Relaxed surfaces of ThPt3 (Pm-3m)

Miller indices refer to the conventional cell with roughly a = 4.2 Å. A slab's termination, or an adsorbate's site, needn't be the most stable one. Unless it was free, the lattice is the bulk crystal's, which may come from another functional.

A (100) slab (24 Pt and 8 Th atoms), relaxed in r2SCAN:
32
Lattice="5.9635 0 0 0 5.9635 0 0 0 32.4873" pbc="T T F"
Pt 4.473 1.491 8.14
Pt 4.473 4.473 8.14
Th 0.122 0 9.821
Th 2.86 2.982 9.821
Pt 2.982 0 10.041
Pt 5.963 2.982 10.041
Pt 1.491 1.491 12.045
Pt 1.491 4.473 12.045
Pt 4.473 1.491 12.057
Pt 4.473 4.473 12.057
Th 5.948 0 14.121
Th 2.997 2.982 14.121
Pt 2.966 0 14.169
Pt 0.015 2.982 14.169
Pt 1.491 1.491 16.244
Pt 4.473 1.491 16.243
Pt 1.491 4.473 16.244
Pt 4.473 4.473 16.243
Pt 2.997 0 18.318
Pt 5.948 2.982 18.318
Th 0.015 0 18.366
Th 2.966 2.982 18.366
Pt 1.491 1.491 20.43
Pt 4.473 1.491 20.442
Pt 1.491 4.473 20.43
Pt 4.473 4.473 20.442
Pt 2.981 0 22.447
Pt 0.001 2.982 22.447
Th 5.842 0 22.667
Th 3.103 2.982 22.667
Pt 1.491 1.491 24.348
Pt 1.491 4.473 24.348

A (211) slab (21 Pt and 7 Th atoms), relaxed in r2SCAN with the first 12 atoms held:
28
Lattice="5.9635 0 0 0 7.3038 0 0 0 26.8098" pbc="T T F"
Pt 1.491 2.435 11.253
Pt 4.473 2.435 11.253
Th 0 4.869 12.114
Pt 2.982 4.869 12.114
Pt 1.491 0 12.975
Pt 4.473 0 12.975
Pt 0 2.435 13.835
Th 2.982 2.435 13.835
Pt 1.491 4.869 14.696
Pt 4.473 4.869 14.696
Th 0 0 15.557
Pt 2.982 0 15.557
Pt 1.485 0.153 8.027
Pt 4.478 0.153 8.027
Th 0 2.482 8.574
Pt 2.982 2.498 8.759
Pt 1.466 4.833 9.548
Pt 4.498 4.833 9.548
Th 2.982 0 10.362
Pt 0 7.291 10.44
Pt 1.445 2.522 16.378
Pt 4.518 2.522 16.378
Pt 0 4.832 17.377
Th 2.982 4.822 17.499
Pt 1.428 7.272 18.026
Pt 4.536 7.272 18.026
Pt 2.982 2.214 18.723
Th 0 2.372 18.934

A (100) slab (12 Pt and 4 Th atoms), relaxed in r2SCAN with the first 8 atoms held:
16
Lattice="4.2168 0 0 0 4.2168 0 0 0 30.3789" pbc="T T F"
Th 0 0 12.027
Pt 2.108 2.108 12.027
Pt 2.108 0 14.135
Pt 0 2.108 14.135
Th 0 0 16.244
Pt 2.108 2.108 16.244
Pt 2.108 0 18.352
Pt 0 2.108 18.352
Th 0 0 7.723
Pt 2.108 2.108 7.996
Pt 2.108 0 9.928
Pt 0 2.108 9.928
Pt 2.108 2.108 20.428
Th 0 0 20.553
Pt 2.108 0 22.447
Pt 0 2.108 22.447

A (210) slab (42 Pt and 14 Th atoms), relaxed in r2SCAN:
56
Lattice="8.4337 0 0 0 9.4291 0 0 0 28.8208" pbc="T T F"
Pt 8.372 3.294 8.052
Pt 1.8 1.347 8.572
Pt 6.453 1.382 8.647
Th 0.034 5.914 8.803
Th 4.154 5.864 8.798
Pt 2.225 3.907 9.403
Pt 2.453 8.364 9.382
Pt 5.174 8.512 9.351
Pt 6.201 3.995 9.538
Pt 8.098 8.585 9.549
Th 4.134 1.768 10.224
Th 8.406 1.947 10.605
Pt 6.344 6.514 10.695
Pt 2.067 6.204 10.847
Pt 4.245 4.602 11.485
Pt 6.312 0.062 11.711
Pt 8.313 4.733 11.653
Pt 2.066 0.159 11.79
Th 4.148 7.597 12.39
Pt 6.241 2.821 12.494
Pt 2.104 2.884 12.491
Th 0.003 7.597 12.491
Pt 4.19 0.979 13.422
Pt 8.389 0.954 13.534
Pt 6.262 5.695 13.485
Pt 2.072 5.672 13.55
Th 4.172 3.776 14.394
Th 8.389 3.768 14.427
Pt 2.072 8.492 14.433
Pt 6.289 8.481 14.388
Pt 2.045 1.849 15.336
Pt 6.289 1.871 15.271
Pt 4.172 6.589 15.287
Pt 8.407 6.565 15.399
Pt 2.024 4.722 16.326
Pt 6.321 4.659 16.329
Th 4.22 9.375 16.33
Th 8.365 9.375 16.431
Pt 6.283 7.385 17.031
Pt 2.095 7.482 17.11
Pt 4.096 2.81 17.168
Pt 0.028 2.942 17.336
Pt 6.284 1.34 17.974
Pt 2.128 1.029 18.126
Th 4.189 5.596 18.216
Th 8.35 5.776 18.597
Pt 1.984 3.548 19.283
Pt 3.882 8.388 19.271
Pt 6.442 3.636 19.418
Pt 6.67 8.608 19.439
Pt 0.958 8.461 19.47
Th 4.251 1.629 20.018
Th 8.371 1.679 20.023
Pt 2.237 6.161 20.174
Pt 6.017 6.197 20.249
Pt 4.155 4.249 20.769

A (221) slab (24 Pt and 8 Th atoms), relaxed in r2SCAN with the first 12 atoms held:
32
Lattice="5.9635 0 0 2.9818 8.9453 0 0 0 26.1621" pbc="T T F"
Th 2.982 6.957 11.324
Pt 5.964 6.957 11.324
Pt 1.491 4.473 12.027
Pt 4.473 4.473 12.027
Pt 2.982 1.988 12.73
Th 5.964 1.988 12.73
Pt 4.473 8.448 13.432
Pt 7.454 8.448 13.432
Pt 2.982 5.964 14.135
Th 5.964 5.964 14.135
Pt 1.491 3.479 14.838
Pt 4.473 3.479 14.838
Pt 1.401 1.238 8.085
Pt 4.563 1.238 8.085
Th 5.964 7.877 8.451
Pt 2.982 7.743 8.587
Pt 4.479 5.493 9.298
Pt 7.448 5.493 9.298
Th 2.982 3.007 9.718
Pt 5.964 3.055 9.945
Pt 1.536 0.502 10.718
Pt 4.428 0.502 10.718
Pt 5.964 0.872 15.527
Th 2.982 0.994 15.518
Pt 4.438 7.374 16.42
Pt 7.489 7.374 16.42
Pt 5.964 4.933 16.841
Th 2.982 4.928 17.018
Pt 1.476 2.475 17.562
Pt 4.487 2.475 17.562
Pt 2.982 0.151 18.137
Th 5.964 0.147 18.299

A (310) slab (48 Pt and 16 Th atoms), relaxed in r2SCAN:
64
Lattice="8.4337 0 0 0 13.3348 0 0 0 26.2878" pbc="T T F"
Th 0 0.014 8.032
Pt 0 6.695 8.177
Pt 1.929 4.728 8.721
Pt 6.505 4.728 8.721
Pt 2.035 11.495 8.786
Pt 6.399 11.495 8.786
Th 0 9.402 8.95
Th 4.217 9.412 9.045
Pt 0 2.615 9.171
Pt 4.217 2.656 9.32
Pt 2.141 0.781 9.747
Pt 6.292 0.781 9.747
Pt 2.169 7.492 9.731
Pt 6.264 7.492 9.731
Th 4.217 5.359 10.222
Pt 4.217 12.084 10.406
Th 0 5.383 10.634
Pt 0 11.955 10.634
Pt 2.084 9.954 11.128
Pt 6.349 9.954 11.128
Pt 2.124 3.349 11.193
Pt 6.31 3.349 11.193
Th 0 1.337 11.74
Pt 4.217 8.002 11.696
Th 4.217 1.346 11.831
Pt 0 8.091 11.829
Pt 2.182 6.03 12.489
Pt 6.251 6.03 12.489
Pt 2.079 12.656 12.515
Pt 6.355 12.656 12.515
Th 4.217 10.691 13.014
Pt 4.217 4.073 13.064
Pt 0 3.928 13.224
Th 0 10.644 13.274
Pt 2.035 1.971 13.799
Pt 6.399 1.971 13.799
Pt 2.138 8.679 13.773
Pt 6.296 8.679 13.773
Th 0 6.655 14.456
Th 4.217 6.663 14.548
Pt 4.217 13.245 14.459
Pt 0 13.333 14.592
Pt 2.093 4.652 15.095
Pt 6.341 4.652 15.095
Pt 2.132 11.382 15.16
Pt 6.301 11.382 15.16
Th 4.217 2.618 15.654
Pt 4.217 9.38 15.653
Pt 0 9.252 15.882
Th 0 2.641 16.065
Pt 2.075 7.22 16.541
Pt 6.358 7.22 16.541
Pt 2.048 0.509 16.557
Pt 6.386 0.509 16.557
Pt 0 5.344 16.968
Pt 4.217 5.386 17.116
Th 0 11.923 17.243
Th 4.217 11.934 17.338
Pt 2.182 9.84 17.502
Pt 6.252 9.84 17.502
Pt 2.288 3.273 17.567
Pt 6.146 3.273 17.567
Pt 4.217 1.306 18.111
Th 4.217 7.987 18.256
